Relaxed point defects in Ni3Co4 (R-3m)

Each is one defect in a periodic cell, named by the atoms that it adds and removes. Nearby atoms may have rearranged, and its site needn't be the most stable one. Unless it was free, the lattice is the bulk crystal's, which may come from another functional.

One Co vacancy (Co51Ni39, net moment 120.3 μB), relaxed in r2SCAN:
90
Lattice="6.1432 6.3842 0 -2.4573 8.5123 0 -2.4573 2.8374 14.205" pbc="T T T"
Ni 0.001 0.001 0
Ni 1.229 2.129 0.005
Ni 0 4.255 0.003
Ni 2.458 4.257 0.003
Ni -1.228 6.384 0.004
Ni 1.228 6.384 0.003
Ni 3.686 6.383 0.005
Ni -0.001 8.512 0.002
Ni 2.457 8.512 0
Ni 4.915 8.512 0.004
Ni 1.229 10.641 0
Ni 2.458 12.77 0.004
Co 0.001 2.829 2.048
Co -1.228 4.96 2.033
Co 1.229 4.965 2.034
Co 3.693 4.971 2.048
Co -0.008 7.097 2.047
Co 2.452 7.095 2.034
Co 4.916 7.092 2.04
Co -1.23 9.222 2.039
Co 1.229 9.224 2.032
Co 3.684 9.22 2.032
Co 2.459 11.349 2.032
Co 0.004 11.353 2.034
Co 3.687 13.48 2.039
Ni -1.229 3.546 4.062
Ni 1.225 3.545 4.065
Ni 0 5.678 4.064
Ni 2.46 5.673 4.065
Ni -1.239 7.811 4.087
Ni 1.228 7.803 4.062
Ni 3.693 7.797 4.066
Ni -2.459 9.918 4.088
Ni -0.009 9.927 4.066
Ni 2.457 9.931 4.054
Ni 1.229 12.059 4.062
Ni 3.687 12.068 4.066
Ni 2.469 14.192 4.087
Co -1.216 2.108 6.096
Co -0.003 4.271 6.107
Co -1.242 6.413 6.097
Co 1.243 6.38 6.107
Co 3.718 6.381 6.098
Co -0.024 8.512 6.096
Co 2.448 8.514 6.104
Co -1.246 10.614 6.098
Co 1.236 10.648 6.104
Co 3.689 10.631 6.104
Co -0.011 12.758 6.108
Co 2.469 12.79 6.096
Co -1.231 4.97 8.101
Co 1.228 4.966 8.099
Co -2.461 7.104 8.065
Co 0.005 7.093 8.102
Co 2.462 7.094 8.101
Co -1.237 9.215 8.065
Co 1.229 9.22 8.104
Co 3.687 9.223 8.104
Co -0.003 11.345 8.101
Co -2.459 11.356 8.102
Co 2.455 11.35 8.103
Co 1.224 13.474 8.103
Co 2.467 15.603 8.065
Ni -1.228 3.551 10.144
Ni -2.458 5.683 10.135
Ni 0.001 5.677 10.143
Ni -1.231 7.805 10.136
Ni 1.231 7.8 10.144
Ni 3.693 7.8 10.135
Ni -2.457 9.928 10.136
Ni -0.006 9.926 10.135
Ni 2.457 9.931 10.145
Ni -1.231 12.059 10.143
Ni 1.225 12.058 10.143
Ni 0.001 14.186 10.143
Ni 2.46 14.189 10.136
Co -2.457 4.257 12.174
Co -1.23 6.386 12.17
Co 1.23 6.385 12.174
Co -2.457 8.512 12.174
Co 0 8.512 12.17
Co 2.458 8.513 12.174
Co -3.686 10.64 12.168
Co -1.23 10.638 12.169
Co 1.229 10.64 12.174
Co -2.458 12.769 12.174
Co -0.001 12.767 12.172
Co 2.458 12.768 12.168
Co 1.23 14.897 12.169
Ni 1.228 13.477 14.204

One Ni vacancy (Co52Ni38, net moment 121.1 μB), relaxed in r2SCAN:
90
Lattice="6.1432 6.3842 0 -2.4573 8.5123 0 -2.4573 2.8374 14.205" pbc="T T T"
Ni 1.207 2.107 -0.001
Ni 0 4.246 -0.001
Ni 2.466 4.261 0
Ni -1.237 6.414 -0.001
Ni 1.22 6.39 -0.001
Ni 3.716 6.376 0
Ni -0.03 8.52 0
Ni 2.466 8.507 0.001
Ni 4.923 8.483 0.001
Ni 1.22 10.635 0
Ni 3.686 10.651 0.001
Ni 2.479 12.79 0.001
Co -0.004 2.835 2.019
Co -1.228 4.973 2.03
Co 1.228 4.966 2.028
Co 3.69 4.964 2.019
Co -0.001 7.099 2.019
Co 2.463 7.09 2.03
Co 4.918 7.09 2.007
Co -1.234 9.221 2.007
Co 1.227 9.219 2.032
Co 3.689 9.222 2.033
Co -0.007 11.347 2.03
Co 2.456 11.352 2.032
Co 3.687 13.483 2.007
Ni -1.229 3.549 4.059
Ni 1.227 3.547 4.058
Ni 0.001 5.676 4.057
Ni 2.457 5.673 4.057
Ni -1.228 7.803 4.052
Ni 1.231 7.802 4.058
Ni 3.691 7.801 4.054
Ni -2.458 9.931 4.052
Ni -0.005 9.928 4.053
Ni 2.457 9.931 4.062
Ni 1.226 12.058 4.058
Ni 3.685 12.065 4.053
Ni 2.457 14.187 4.052
Co -1.227 2.128 6.103
Co 0 4.259 6.106
Co -1.227 6.386 6.102
Co 1.231 6.384 6.105
Co 3.687 6.383 6.103
Co -2.458 8.511 6.103
Co -0.001 8.512 6.101
Co 2.458 8.512 6.107
Co -1.23 10.64 6.101
Co 1.228 10.64 6.105
Co 3.686 10.641 6.107
Co -0.002 12.767 6.105
Co 2.457 12.769 6.1
Co -1.228 4.965 8.105
Co 1.23 4.967 8.1
Co -2.458 7.093 8.098
Co 0.001 7.094 8.1
Co 2.459 7.094 8.104
Co -1.23 9.222 8.098
Co 1.23 9.222 8.104
Co 3.686 9.223 8.102
Co 2.456 11.348 8.102
Co -2.459 11.351 8.102
Co -0.003 11.35 8.1
Co 1.229 13.475 8.099
Co 2.456 15.606 8.102
Ni 0.002 5.676 10.147
Ni -1.229 7.803 10.143
Ni -0.002 9.932 10.147
Ni -1.229 12.061 10.148
Ni 1.228 12.058 10.147
Ni 0.002 14.187 10.147
Ni 2.457 14.185 10.146
Ni -1.228 3.547 10.153
Ni -2.457 5.669 10.152
Ni 1.233 7.806 10.152
Ni 3.687 7.803 10.153
Ni -2.462 9.933 10.151
Ni 2.457 9.931 10.153
Co -2.458 4.251 12.198
Co -1.227 6.382 12.173
Co 1.236 6.387 12.175
Co -2.46 8.512 12.172
Co 0.001 8.515 12.173
Co 2.463 8.513 12.198
Co -3.689 10.644 12.198
Co -1.234 10.644 12.175
Co 1.229 10.635 12.186
Co -2.462 12.77 12.186
Co 0 12.768 12.177
Co 2.456 12.761 12.175
Co 1.233 14.899 12.186
